Relaxed structures from a DFT study of Ca on C's site in SiC (P63mc)

They can include metastable forms and reference structures, such as a clean host or a free molecule. Learned potentials proposed many of the starting structures, and made any amorphous part.

A periodic cell (C91CaSi92, charge -2), relaxed in r2SCAN:
184
Lattice="1.5389 7.9964 10.0772 10.7724 7.9964 0 -9.2335 10.6619 0" pbc="T T T"
Si 6.15 5.33 0.002
Si -4.618 7.995 0.001
Si -1.543 7.989 0.002
Si 1.536 7.988 0.003
Si -3.078 10.665 0.003
Si 3.077 10.663 0.003
Si -4.628 13.332 -0.001
Si -1.546 13.33 0.001
Si 4.626 13.329 0.007
Si -0.021 1.804 1.566
C 1.543 18.592 1.828
C 1.585 2.692 1.89
C -0.002 5.321 1.889
C 3.083 5.334 1.885
C -4.625 7.993 1.888
C -1.547 7.989 1.889
C 1.54 7.99 1.89
C 4.623 7.999 1.883
C 7.695 7.998 1.866
C -6.151 10.661 1.87
C -3.084 10.661 1.891
C -0.006 10.655 1.883
C 3.074 10.657 1.888
C 6.146 10.661 1.874
C 9.161 10.69 1.871
C -4.618 13.329 1.888
C -1.543 13.323 1.889
C 1.538 13.314 1.874
C 4.62 13.317 1.891
C 7.689 13.324 1.884
C -3.075 15.995 1.888
C -0.001 15.979 1.875
C 3.077 15.973 1.876
Si -1.546 4.439 2.535
Si 1.546 4.452 2.536
Si -3.089 7.102 2.517
Si -0.004 7.102 2.517
Si 3.087 7.111 2.518
Si 6.163 7.109 2.516
Si -4.622 9.771 2.516
Si -1.546 9.768 2.514
Si 1.533 9.769 2.514
Si 4.615 9.776 2.516
Si 7.674 9.773 2.53
Si -6.151 12.437 2.529
Si -3.083 12.44 2.523
Si -0.003 12.432 2.51
Si 3.077 12.433 2.514
Si 6.158 12.431 2.52
Si -4.616 15.107 2.519
Si -1.538 15.099 2.523
Si 1.535 15.085 2.505
Si 4.614 15.091 2.525
Si 3.1 17.735 2.487
Si -0.01 17.752 2.489
Ca 1.785 19.792 3.935
C 1.578 4.561 4.418
C -0.008 7.122 4.407
C 3.102 7.143 4.407
C -4.629 9.775 4.41
C -1.555 9.772 4.404
C 1.525 9.775 4.404
C 4.599 9.787 4.406
C 7.625 9.777 4.41
C -6.148 12.444 4.42
C -3.079 12.44 4.416
C -0.007 12.427 4.403
C 3.077 12.43 4.406
C 6.154 12.438 4.411
C 9.22 12.474 4.417
C 1.535 15.049 4.379
C -4.609 15.113 4.412
C -1.533 15.094 4.414
C 4.609 15.087 4.415
C 7.673 15.111 4.406
C 3.122 17.733 4.39
C -3.066 17.77 4.406
C -0.032 17.775 4.372
Si -0.008 5.344 5.031
Si -1.557 7.994 5.018
Si 1.541 7.999 5.022
Si 4.637 8.014 5.019
Si -3.09 10.663 5.029
Si -0.015 10.657 5.024
Si 3.067 10.658 5.025
Si 6.142 10.666 5.034
Si -4.628 13.334 5.039
Si -1.541 13.323 5.031
Si 1.534 13.308 5.021
Si 4.617 13.319 5.033
Si 7.691 13.33 5.035
Si -6.127 16.036 5.038
Si -3.064 15.993 5.033
Si 6.137 15.991 5.033
Si -1.534 18.682 5.031
Si 4.614 18.666 5.046
Si 9.231 10.664 5.077
Si 0.034 15.969 5.069
Si 3.042 15.952 5.076
Si 3.153 21.498 5.168
Si 1.53 17.802 5.402
C 1.54 7.994 6.905
C -3.09 10.655 6.915
C -0.01 10.658 6.905
C 3.074 10.661 6.908
C 6.155 10.662 6.924
C -4.61 13.331 6.932
C -1.543 13.314 6.917
C 1.536 13.33 6.905
C 4.619 13.312 6.92
C 7.684 13.332 6.926
C 10.769 13.328 6.92
C -6.139 16.009 6.926
C -3.079 15.994 6.924
C 6.152 15.992 6.923
C 9.219 15.985 6.896
C -4.596 18.661 6.9
C -1.524 18.655 6.925
C 4.609 18.657 6.932
C 3.119 15.946 6.974
C -0.043 15.952 6.97
C 1.548 18.689 7.02
C -0.023 21.35 6.986
C 3.12 21.372 7.037
Si -0.016 8.874 7.516
Si 3.095 8.879 7.519
Si -1.554 11.545 7.54
Si 4.62 11.543 7.549
Si 1.533 11.558 7.525
Si 9.228 14.213 7.546
Si -7.692 16.875 7.541
Si -4.608 16.893 7.55
Si 7.69 16.877 7.543
Si -3.066 19.551 7.548
Si 7.686 11.559 7.571
Si -3.07 14.215 7.555
Si -0.013 14.194 7.568
Si 3.088 14.191 7.57
Si 6.148 14.215 7.555
Si 1.54 16.829 7.553
Si -1.544 16.874 7.567
Si 4.618 16.871 7.57
Si 0 19.57 7.564
Si 3.087 19.573 7.573
Si 6.152 19.55 7.556
Si 1.533 22.216 7.576
Si 4.646 22.236 7.59
C 3.121 8.865 9.385
C -1.555 11.551 9.421
C 1.531 11.591 9.392
C 4.616 11.551 9.433
C 9.226 14.21 9.442
C -4.61 16.882 9.446
C 7.684 16.881 9.438
C 10.728 16.858 9.38
C -3.069 19.551 9.446
C 3.079 24.869 9.422
C -3.071 14.217 9.451
C -0.003 14.206 9.46
C 3.077 14.205 9.462
C 6.15 14.218 9.45
C -1.543 16.885 9.462
C 1.536 16.86 9.468
C 4.615 16.884 9.461
C -0.003 19.547 9.463
C 3.082 19.546 9.463
C 6.152 19.549 9.45
C -1.555 22.218 9.468
C 1.536 22.215 9.467
C 4.642 22.223 9.477
Si 1.541 8.026 10.004
Si 0.009 10.648 10.017
Si 3.049 10.645 10.029
Si -1.539 13.316 10.074
Si 1.536 13.323 10.073
Si 4.615 13.317 10.076
Si 6.153 15.994 10.074
Si 9.223 15.99 10.05
Si 1.537 18.647 10.069
Si -4.605 18.659 10.053
Si 7.694 18.658 10.065
Si 3.085 21.327 10.07
Si 1.542 23.992 10.065
Si 4.618 23.995 10.069

A periodic cell (C91CaSi92, charge -2), relaxed in r2SCAN:
184
Lattice="1.5389 7.9964 10.0772 10.7724 7.9964 0 -9.2335 10.6619 0" pbc="T T T"
Si 3.073 5.328 0.001
Si 6.149 5.332 -0.001
Si -1.546 7.987 0.007
Si 1.54 7.989 0.008
Si -3.078 10.662 0.006
Si -0.001 10.652 0.002
Si 3.077 10.664 0.001
Si -4.629 13.332 0.002
Si 0.024 1.77 1.551
C 9.171 10.695 1.811
C 1.587 2.707 1.886
C 0.001 5.332 1.867
C 3.085 5.339 1.885
C -4.625 7.999 1.883
C -1.548 7.99 1.892
C 1.543 7.992 1.892
C 4.62 8.005 1.884
C 7.692 7.995 1.864
C -6.167 10.668 1.886
C -3.084 10.658 1.891
C -0.004 10.657 1.889
C 3.074 10.663 1.886
C 6.137 10.672 1.862
C -4.619 13.327 1.89
C -1.541 13.326 1.883
C 1.537 13.33 1.885
C 4.609 13.33 1.871
C 7.677 13.335 1.867
C -3.076 15.997 1.887
C -0.001 15.988 1.881
C 3.077 15.997 1.884
C 1.53 18.6 1.884
Si -1.554 4.463 2.48
Si 1.55 4.46 2.533
Si -3.092 7.107 2.521
Si -0.001 7.104 2.515
Si 3.088 7.111 2.521
Si 6.16 7.11 2.513
Si -4.628 9.775 2.519
Si -1.545 9.769 2.517
Si 1.536 9.771 2.515
Si 4.612 9.78 2.519
Si 7.66 9.774 2.477
Si -6.157 12.443 2.539
Si -3.079 12.44 2.517
Si -0.002 12.439 2.51
Si 3.074 12.442 2.511
Si 6.139 12.446 2.504
Si -4.615 15.105 2.518
Si -1.538 15.103 2.516
Si 1.539 15.11 2.513
Si 4.609 15.102 2.514
Si -0.009 17.759 2.526
Si 3.076 17.767 2.538
Ca 0.927 20.663 3.917
C 1.581 4.503 4.414
C -0.001 7.103 4.404
C 3.102 7.129 4.409
C 7.663 9.75 4.376
C -4.615 9.767 4.411
C -1.542 9.766 4.405
C 1.533 9.772 4.404
C 4.613 9.789 4.408
C -6.103 12.431 4.423
C -3.062 12.433 4.409
C 0.002 12.436 4.401
C 3.069 12.438 4.403
C 6.112 12.457 4.378
C 9.253 12.463 4.369
C -4.603 15.107 4.411
C -1.537 15.089 4.41
C 1.542 15.103 4.404
C 4.619 15.084 4.408
C 7.678 15.098 4.409
C -0.017 17.733 4.413
C 3.134 17.708 4.422
C -3.066 17.773 4.404
Si 0.019 5.319 5.03
Si -1.551 7.981 5.018
Si 1.544 7.991 5.021
Si 4.635 8.012 5.022
Si -3.08 10.657 5.025
Si -0.006 10.658 5.02
Si 3.073 10.662 5.024
Si -4.602 13.326 5.036
Si -1.535 13.321 5.025
Si 1.535 13.332 5.018
Si 4.605 13.325 5.027
Si -6.137 16.009 5.034
Si -3.067 15.994 5.029
Si 0.003 15.988 5.035
Si 3.09 15.973 5.04
Si 6.148 15.988 5.031
Si -1.524 18.652 5.038
Si 4.623 18.658 5.038
Si 6.148 10.704 5.068
Si 7.655 13.305 5.067
Si 1.601 18.548 5.148
Si 3.127 21.335 5.102
Si 8.499 11.089 5.404
C 1.541 7.99 6.903
C -3.086 10.658 6.91
C -0.009 10.663 6.901
C 3.065 10.663 6.905
C -4.604 13.331 6.926
C -1.537 13.328 6.911
C 1.537 13.339 6.897
C 4.614 13.325 6.92
C 10.765 13.319 6.917
C -6.143 15.995 6.923
C -3.07 15.995 6.92
C 0 15.987 6.929
C 3.079 15.98 6.933
C 6.14 16.002 6.921
C 9.224 15.989 6.895
C -4.603 18.649 6.901
C -1.533 18.665 6.928
C 4.613 18.663 6.93
C 6.102 10.643 6.965
C 7.677 13.381 6.967
C 1.555 18.603 7.029
C 0.026 21.304 7.021
C 3.12 21.334 7.001
Si -0.012 8.874 7.512
Si 3.093 8.876 7.521
Si -1.551 11.552 7.532
Si 1.532 11.565 7.514
Si -3.071 14.218 7.548
Si -0.002 14.214 7.546
Si -7.692 16.871 7.541
Si -4.612 16.884 7.549
Si 7.688 16.878 7.54
Si 6.153 19.55 7.548
Si 4.597 11.548 7.562
Si 7.649 11.573 7.558
Si 3.08 14.21 7.551
Si 6.142 14.236 7.569
Si 9.227 14.223 7.556
Si -1.533 16.883 7.555
Si 1.543 16.852 7.591
Si 4.607 16.887 7.555
Si -3.086 19.545 7.566
Si 0.019 19.528 7.573
Si 3.079 19.55 7.581
Si 1.56 22.204 7.564
Si 4.635 22.219 7.573
C 3.121 8.863 9.387
C -1.552 11.554 9.409
C 1.536 11.597 9.378
C 4.613 11.561 9.441
C -3.076 14.219 9.442
C -0.006 14.215 9.442
C 3.08 14.217 9.446
C 9.232 14.21 9.449
C -4.611 16.882 9.447
C 7.685 16.882 9.436
C 10.732 16.855 9.377
C 6.15 19.551 9.442
C 3.079 24.871 9.426
C 6.144 14.225 9.46
C -1.538 16.882 9.452
C 1.536 16.855 9.483
C 4.61 16.885 9.453
C -3.072 19.545 9.46
C -0.001 19.541 9.468
C 3.08 19.546 9.473
C -1.558 22.22 9.469
C 1.54 22.216 9.46
C 4.631 22.225 9.465
Si 1.538 8.022 10.02
Si 0.018 10.648 9.991
Si 3.052 10.652 10.023
Si 9.226 15.987 10.048
Si -1.543 13.321 10.055
Si 1.539 13.333 10.052
Si -3.079 15.993 10.072
Si 6.15 15.999 10.075
Si -4.612 18.658 10.066
Si 7.693 18.663 10.051
Si -0.008 21.329 10.07
Si 3.083 21.331 10.075
Si 6.156 21.33 10.069
Si 1.544 23.992 10.071
Si 4.616 23.999 10.074

A periodic cell (C47CaSi48, charge -2), relaxed in r2SCAN:
96
Lattice="0 0 10.0772 9.2335 5.3309 0 0 10.6619 0" pbc="T T T"
Si 4.604 2.658 0.003
Si 3.073 5.309 0.005
Si 6.151 5.321 0.002
Si 1.512 7.966 0.006
Si 4.592 7.985 0.017
Si 3.062 10.641 0.014
Si 6.128 10.641 0.018
Si 9.214 10.623 0.002
Si 7.687 13.298 0.003
C 1.548 2.675 1.825
C 7.638 7.997 1.844
C 9.205 15.939 1.825
C 3.066 5.32 1.888
C 6.147 5.325 1.873
C 1.513 7.968 1.893
C 4.583 7.982 1.897
C 3.051 10.646 1.894
C 9.208 10.624 1.875
C 6.125 10.652 1.898
C 4.603 13.317 1.89
C 7.673 13.298 1.887
Si 9.202 7.099 2.446
Si 3.044 1.775 2.509
Si 1.523 4.414 2.5
Si 4.615 4.44 2.514
Si 3.052 7.09 2.542
Si 6.131 7.1 2.523
Si 7.662 9.748 2.523
Si 1.496 9.755 2.51
Si 4.589 9.758 2.525
Si 6.131 12.424 2.542
Si 9.205 12.394 2.513
Si 7.683 15.089 2.5
C 7.616 4.405 4.372
C 1.513 4.487 4.371
C 4.652 4.465 4.384
C 3.047 7.097 4.428
C 6.067 7.106 4.407
C 1.555 9.732 4.398
C 4.597 9.756 4.417
C 7.631 9.795 4.407
C 9.2 12.349 4.384
C 3.089 12.394 4.395
C 6.127 12.425 4.427
Ca 0.599 1.396 4.961
Si 6.159 5.345 5.025
Si 4.572 7.984 5.04
Si 7.597 8.011 5.042
Si 3.084 10.625 5.04
Si 9.196 10.604 5.025
Si 6.123 10.66 5.041
Si 4.612 2.704 5.076
Si 3.112 5.327 5.065
Si 1.479 7.931 5.076
Si 7.689 13.256 5.066
Si 2.295 3.141 5.335
Si 9.169 15.048 5.342
C 6.151 5.308 6.925
C 4.605 7.987 6.929
C 3.067 10.636 6.933
C 6.13 10.631 6.93
C 9.225 10.628 6.925
C 1.528 2.639 6.978
C 3.093 5.366 6.968
C 1.566 7.931 6.969
C 7.638 7.998 6.984
C 7.643 13.246 6.968
C 4.659 13.287 6.969
C 9.224 15.973 6.982
Si 3.124 3.563 7.522
Si 9.218 14.125 7.52
Si 1.545 6.185 7.584
Si 4.621 6.224 7.575
Si 7.678 6.213 7.556
Si 3.069 8.847 7.573
Si 6.123 8.873 7.574
Si 9.203 8.856 7.556
Si 1.548 11.518 7.605
Si 4.618 11.531 7.573
Si 7.665 11.499 7.574
Si 6.163 14.181 7.583
C 3.094 3.551 9.429
C 7.681 6.203 9.445
C 9.215 8.857 9.444
C 9.219 14.161 9.429
C 1.521 6.183 9.472
C 4.613 6.213 9.465
C 3.054 8.866 9.465
C 6.109 8.881 9.462
C 1.53 11.528 9.463
C 4.597 11.534 9.466
C 7.674 11.512 9.465
C 6.154 14.205 9.47
Si 1.541 2.663 10.054
Si 7.662 7.983 10.066
Si 9.211 15.948 10.052

A periodic cell (C47CaSi48), relaxed in r2SCAN:
96
Lattice="0 0 10.0772 9.2335 5.3309 0 0 10.6619 0" pbc="T T T"
Si 1.521 2.679 0.008
Si 4.598 2.673 0.018
Si 3.064 5.335 0.016
Si 6.14 5.337 -0.001
Si 9.204 5.324 0.007
Si 1.514 7.992 0.018
Si 3.064 10.658 0.025
Si 7.676 13.322 0.017
C 7.592 8.043 1.825
C 1.49 2.681 1.913
C 4.581 2.676 1.904
C 3.05 5.344 1.898
C 6.131 5.343 1.873
C 9.184 5.345 1.911
C 1.501 8.006 1.904
C 4.566 8.011 1.879
C 3.04 10.671 1.905
C 6.107 10.681 1.879
C 9.201 10.659 1.874
C 7.66 13.328 1.899
Si 9.092 7.175 2.446
Si 3.037 1.786 2.531
Si 7.653 4.445 2.526
Si 1.507 4.458 2.525
Si 4.597 4.461 2.517
Si 3.038 7.117 2.537
Si 6.089 7.114 2.486
Si 1.498 9.784 2.534
Si 4.58 9.781 2.517
Si 7.644 9.809 2.486
Si 9.197 12.429 2.518
Si 6.117 12.45 2.539
C 7.609 4.415 4.396
C 1.514 4.514 4.392
C 4.644 4.482 4.388
C 3.055 7.119 4.426
C 6.074 7.106 4.38
C 1.554 9.762 4.419
C 4.603 9.771 4.412
C 7.643 9.832 4.38
C 3.076 12.405 4.415
C 6.122 12.444 4.428
C 9.202 12.388 4.394
Si 7.513 8.092 4.931
Si 6.145 5.343 5.039
Si 4.564 8.004 5.038
Si 9.209 10.648 5.038
Si 6.114 10.693 5.038
Ca 0.609 1.415 5.067
Si 4.61 2.722 5.091
Si 3.114 5.35 5.075
Si 1.494 7.951 5.083
Si 3.097 10.637 5.058
Si 7.677 13.27 5.075
Si 2.307 3.164 5.353
Si 9.169 15.066 5.357
C 7.724 7.966 6.844
C 6.152 5.322 6.931
C 4.618 7.998 6.917
C 6.147 10.644 6.918
C 3.079 10.65 6.946
C 9.232 10.651 6.929
C 1.556 2.653 6.999
C 3.096 5.377 6.977
C 1.571 7.954 6.974
C 0.007 10.642 6.999
C 4.662 13.304 6.982
C 7.657 13.274 6.977
Si 0.006 3.552 7.548
Si 6.151 8.876 7.516
Si 3.132 3.578 7.56
Si 1.552 6.207 7.592
Si 4.622 6.236 7.578
Si 7.686 6.201 7.551
Si 3.08 8.865 7.579
Si 1.568 11.527 7.636
Si 4.628 11.544 7.582
Si 7.675 11.523 7.577
Si 9.229 14.143 7.562
Si 6.166 14.196 7.594
C 7.678 6.227 9.441
C 6.131 8.889 9.413
C 9.21 8.879 9.44
C 1.522 0.889 9.495
C 3.073 3.565 9.472
C 6.145 3.56 9.479
C 1.519 6.213 9.477
C 4.607 6.228 9.464
C 3.056 8.887 9.468
C 7.674 11.542 9.464
C 4.594 11.552 9.47
C 9.214 14.201 9.47
Si 7.656 8.008 10.037
Si 4.594 8.001 10.072
Si 6.13 10.663 10.071
Si 9.212 10.657 10.076

A periodic cell (C91CaSi92, charge +4), relaxed in r2SCAN:
184
Lattice="1.5389 7.9964 10.0772 10.7724 7.9964 0 -9.2335 10.6619 0" pbc="T T T"
Si -3.076 5.331 0.003
Si 0.003 5.332 0.007
Si 3.075 5.337 -0.001
Si 6.15 5.328 0.001
Si -4.614 7.998 0.01
Si -1.541 7.995 0.004
Si -6.154 10.67 0.012
Si -3.08 10.654 0.001
Si -0.006 10.663 0.002
Si 3.072 10.662 0.002
Si -4.616 13.322 0.001
Si 1.529 13.319 0.026
Si 4.645 13.317 0.047
Si 3.084 16.018 0.045
C 9.156 10.664 1.848
C 0.005 5.32 1.911
C 3.076 5.33 1.895
C -4.621 7.994 1.895
C -1.539 7.991 1.889
C 1.528 7.999 1.886
C 4.609 8.001 1.881
C 7.67 7.983 1.88
C -6.161 10.669 1.914
C -3.08 10.651 1.887
C -0.006 10.662 1.886
C 3.063 10.666 1.887
C 6.127 10.666 1.878
C -4.615 13.324 1.896
C -1.534 13.319 1.877
C 1.537 13.326 1.899
C 4.621 13.326 1.916
C 7.692 13.322 1.893
C -3.088 15.982 1.899
C -0.013 15.967 1.878
C 3.072 16.003 1.917
C 1.503 18.594 1.85
C 1.49 2.635 1.985
Si 10.645 9.704 2.21
Si -1.547 4.441 2.499
Si 1.551 4.463 2.535
Si -3.078 7.105 2.517
Si -0.005 7.109 2.52
Si 3.072 7.133 2.491
Si 6.13 7.099 2.513
Si -4.614 9.765 2.523
Si -1.537 9.765 2.518
Si 1.528 9.778 2.519
Si 4.594 9.78 2.513
Si 7.628 9.754 2.491
Si -6.129 12.437 2.536
Si -3.054 12.421 2.492
Si 0.003 12.433 2.523
Si 3.076 12.437 2.53
Si 6.154 12.436 2.528
Si -4.625 15.098 2.505
Si -1.55 15.085 2.514
Si 1.53 15.099 2.525
Si 4.617 15.105 2.532
Si -0.051 17.727 2.491
Si 3.072 17.773 2.514
C 0.004 7.092 4.415
C 3.088 7.217 4.389
C 7.572 9.73 4.385
C -4.62 9.771 4.417
C -1.53 9.756 4.413
C 1.524 9.785 4.414
C 4.586 9.796 4.41
C -2.97 12.39 4.388
C 0.028 12.438 4.416
C 3.084 12.444 4.422
C 6.16 12.444 4.421
C 9.272 12.379 4.402
C -4.644 15.084 4.439
C -1.567 15.073 4.412
C 1.53 15.111 4.419
C 4.609 15.119 4.422
C 7.701 15.094 4.411
C -0.102 17.694 4.385
C -3.121 17.751 4.413
C 3.045 17.839 4.411
C 1.641 4.519 4.458
C -6.029 12.478 4.457
Ca 2.326 20.88 4.692
Si -1.537 7.986 5.039
Si 1.518 8.028 5.042
Si 4.623 8.048 5.044
Si -3.058 10.623 5.041
Si -0.003 10.665 5.042
Si 3.055 10.673 5.045
Si 6.084 10.681 5.048
Si -4.401 13.268 5.011
Si -1.484 13.312 5.045
Si 1.555 13.326 5.047
Si 7.687 13.33 5.047
Si -0.036 15.933 5.046
Si 6.156 15.985 5.046
Si -6.097 16.199 5.01
Si -1.601 18.626 5.043
Si 0.02 5.338 5.066
Si 8.949 10.667 5.069
Si 4.612 13.335 5.05
Si -3.071 15.992 5.062
Si 3.069 15.987 5.051
Si 1.399 18.411 5.075
Si 4.642 18.664 5.073
Si -6.543 13.983 5.501
C 1.542 7.994 6.928
C -3.078 10.665 6.922
C -0.001 10.663 6.931
C 3.074 10.665 6.936
C 6.15 10.663 6.935
C -4.621 13.343 6.917
C -1.535 13.329 6.929
C 1.54 13.33 6.935
C 4.617 13.328 6.938
C 7.701 13.323 6.926
C 10.772 13.331 6.932
C -6.142 15.979 6.918
C -3.073 15.998 6.938
C -0.002 15.994 6.929
C 3.077 16.001 6.929
C 6.158 15.99 6.929
C 9.231 15.99 6.924
C -4.623 18.664 6.931
C -1.548 18.658 6.923
C 1.537 18.691 6.908
C 4.625 18.654 6.937
C 0.024 21.307 6.906
C 3.186 21.382 6.979
Si -0.009 8.884 7.548
Si 3.074 8.894 7.563
Si -1.541 11.551 7.553
Si 1.537 11.554 7.562
Si 4.606 11.553 7.572
Si 7.679 11.562 7.568
Si -3.048 14.234 7.574
Si 0.008 14.213 7.574
Si 3.078 14.214 7.566
Si 6.154 14.216 7.563
Si 9.226 14.222 7.565
Si -7.705 16.887 7.558
Si -4.589 16.9 7.576
Si -1.533 16.884 7.571
Si 1.542 16.865 7.569
Si 4.623 16.87 7.568
Si 7.694 16.879 7.559
Si -0.019 19.538 7.569
Si 6.161 19.532 7.57
Si -3.084 19.55 7.571
Si 3.114 19.551 7.565
Si 1.563 22.236 7.559
Si 4.686 22.25 7.76
C -1.561 11.558 9.44
C 7.688 16.883 9.448
C 10.76 16.873 9.441
C -0.005 19.542 9.448
C 3.073 19.554 9.446
C 1.543 22.2 9.439
C 3.08 24.853 9.442
C 3.069 8.88 9.467
C 1.529 11.547 9.467
C 4.606 11.545 9.482
C -3.078 14.216 9.46
C 0.003 14.213 9.465
C 3.076 14.217 9.46
C 6.155 14.212 9.455
C 9.23 14.208 9.454
C -4.62 16.888 9.466
C -1.541 16.878 9.456
C 1.535 16.887 9.451
C 4.613 16.883 9.454
C -3.081 19.546 9.461
C 6.148 19.557 9.454
C -1.537 22.207 9.454
C 4.641 22.226 9.563
Si 1.522 7.971 10.022
Si -0.035 10.664 10.019
Si 3.061 10.656 10.071
Si 3.075 15.997 10.076
Si 6.153 15.994 10.07
Si 9.216 15.986 10.065
Si 7.681 18.657 10.07
Si 0.001 21.315 10.071
Si 1.529 23.974 10.07

A periodic cell (C91CaSi92, charge +4), relaxed in r2SCAN:
184
Lattice="1.5389 7.9964 10.0772 10.7724 7.9964 0 -9.2335 10.6619 0" pbc="T T T"
Si 6.15 5.339 0.009
Si -1.557 7.987 0.022
Si 1.554 7.988 0.023
Si 4.617 8 0.001
Si -3.081 10.656 0.01
Si -0.001 10.665 0.022
Si 3.077 10.658 0.008
Si -4.605 13.325 0.01
Si -1.544 13.324 0.016
Si 1.543 13.321 0.012
Si 4.618 13.32 0.002
Si 0.037 1.84 1.541
C 1.577 2.7 1.825
C 9.235 10.674 1.844
C 1.537 18.638 1.78
C 0 5.342 1.88
C 3.079 5.336 1.882
C -4.623 7.997 1.883
C -1.547 7.997 1.897
C 1.546 7.996 1.897
C 4.625 7.998 1.887
C 7.701 7.989 1.89
C -6.165 10.66 1.887
C -3.088 10.659 1.891
C -0.001 10.656 1.898
C 3.087 10.655 1.892
C 6.171 10.661 1.888
C -4.632 13.324 1.896
C -1.548 13.314 1.896
C 1.54 13.31 1.895
C 4.62 13.318 1.887
C 7.695 13.328 1.882
C -3.081 15.994 1.894
C -0.001 15.956 1.877
C 3.07 15.977 1.88
Si -0.03 17.699 2.445
Si -1.532 4.477 2.506
Si 1.536 4.48 2.509
Si -3.084 7.115 2.52
Si 0 7.126 2.521
Si 3.086 7.115 2.522
Si 6.148 7.103 2.522
Si -4.619 9.768 2.52
Si -1.546 9.775 2.523
Si 1.545 9.775 2.523
Si 4.626 9.77 2.518
Si 7.696 9.77 2.494
Si -6.162 12.432 2.511
Si -3.092 12.431 2.523
Si -0.006 12.429 2.523
Si 3.084 12.428 2.518
Si 6.162 12.441 2.516
Si -4.624 15.105 2.519
Si -1.56 15.081 2.51
Si 1.541 15.073 2.507
Si 4.626 15.091 2.502
Si 3.092 17.739 2.465
Ca 1.223 19.758 3.858
C 1.536 4.511 4.402
C 0 7.148 4.411
C 3.095 7.13 4.413
C -4.651 9.789 4.412
C -1.554 9.787 4.414
C 1.55 9.785 4.414
C 4.661 9.777 4.412
C 7.834 9.782 4.413
C -3.122 12.436 4.413
C -0.015 12.435 4.414
C 3.085 12.434 4.411
C 6.174 12.439 4.41
C -6.265 12.452 4.411
C 9.223 12.539 4.403
C -4.629 15.11 4.41
C -1.574 15.074 4.403
C 1.534 15.075 4.409
C 4.64 15.084 4.399
C 7.68 15.138 4.412
C 0.013 17.707 4.415
C -3.055 17.778 4.415
C 3.058 17.75 4.398
Si 0.003 5.398 5.037
Si -1.547 8.018 5.033
Si 1.549 8.015 5.027
Si 4.633 8.006 5.037
Si -3.099 10.664 5.035
Si -0.005 10.66 5.026
Si 3.097 10.661 5.026
Si 6.193 10.673 5.04
Si -4.653 13.34 5.043
Si -1.569 13.301 5.034
Si 1.534 13.29 5.036
Si 4.625 13.308 5.032
Si 7.666 13.384 5.046
Si -0.047 15.875 5.037
Si 3.112 15.885 5.03
Si -6.141 16.025 5.035
Si -3.09 15.992 5.041
Si 6.15 16.013 5.042
Si -1.532 18.65 5.069
Si 4.599 18.675 5.056
Si 3.047 21.473 5.14
Si 9.179 10.91 5.216
Si 1.561 17.852 5.412
C 1.54 7.996 6.918
C -3.093 10.661 6.92
C -0.007 10.663 6.918
C 3.09 10.663 6.916
C 6.179 10.661 6.92
C -4.633 13.327 6.925
C -1.551 13.327 6.917
C 1.537 13.319 6.924
C 4.622 13.333 6.915
C 7.69 13.337 6.932
C 10.765 13.331 6.922
C -6.152 15.992 6.919
C -3.08 15.992 6.924
C -0.001 15.981 6.929
C 3.069 15.989 6.925
C 6.147 16.001 6.926
C 9.225 15.997 6.923
C -4.608 18.659 6.925
C -1.532 18.656 6.935
C 4.601 18.66 6.929
C 1.533 18.64 7.01
C 3.069 21.341 6.987
C -0.008 21.351 7.022
Si -0.006 8.885 7.518
Si 3.082 8.885 7.52
Si 1.54 11.54 7.521
Si -1.559 11.553 7.526
Si 4.637 11.558 7.522
Si -7.692 16.87 7.525
Si 7.671 11.578 7.606
Si -3.088 14.214 7.554
Si -0.009 14.187 7.56
Si 3.079 14.192 7.558
Si 6.154 14.229 7.561
Si 9.229 14.226 7.557
Si -4.617 16.883 7.555
Si -1.552 16.874 7.569
Si 4.621 16.886 7.567
Si 7.689 16.886 7.555
Si -3.08 19.549 7.563
Si 6.151 19.549 7.56
Si -0.027 19.55 7.594
Si 3.097 19.556 7.588
Si 1.543 22.237 7.612
Si 4.626 22.221 7.581
Si 1.532 16.8 7.674
C 3.08 8.888 9.432
C -1.577 11.571 9.423
C 1.543 11.551 9.433
C 4.666 11.578 9.413
C -3.087 14.218 9.447
C -0.005 14.213 9.449
C 3.08 14.215 9.448
C -4.621 16.882 9.449
C 10.769 16.879 9.429
C 3.077 24.829 9.414
C 6.16 14.226 9.451
C 9.235 14.214 9.454
C -1.541 16.878 9.455
C 1.537 16.865 9.511
C 4.613 16.88 9.454
C 7.696 16.883 9.451
C -3.077 19.549 9.455
C -0.003 19.543 9.468
C 3.075 19.542 9.466
C 6.148 19.542 9.452
C -1.542 22.221 9.482
C 1.538 22.205 9.481
C 4.621 22.204 9.464
Si 1.537 7.924 9.937
Si -0.06 10.694 9.95
Si 3.154 10.706 9.942
Si -1.552 13.343 10.071
Si 1.538 13.344 10.072
Si 4.629 13.347 10.073
Si -3.082 15.991 10.073
Si 9.221 15.985 10.063
Si -4.606 18.65 10.069
Si 7.679 18.655 10.071
Si 1.528 23.97 10.064
Si 4.626 23.97 10.064
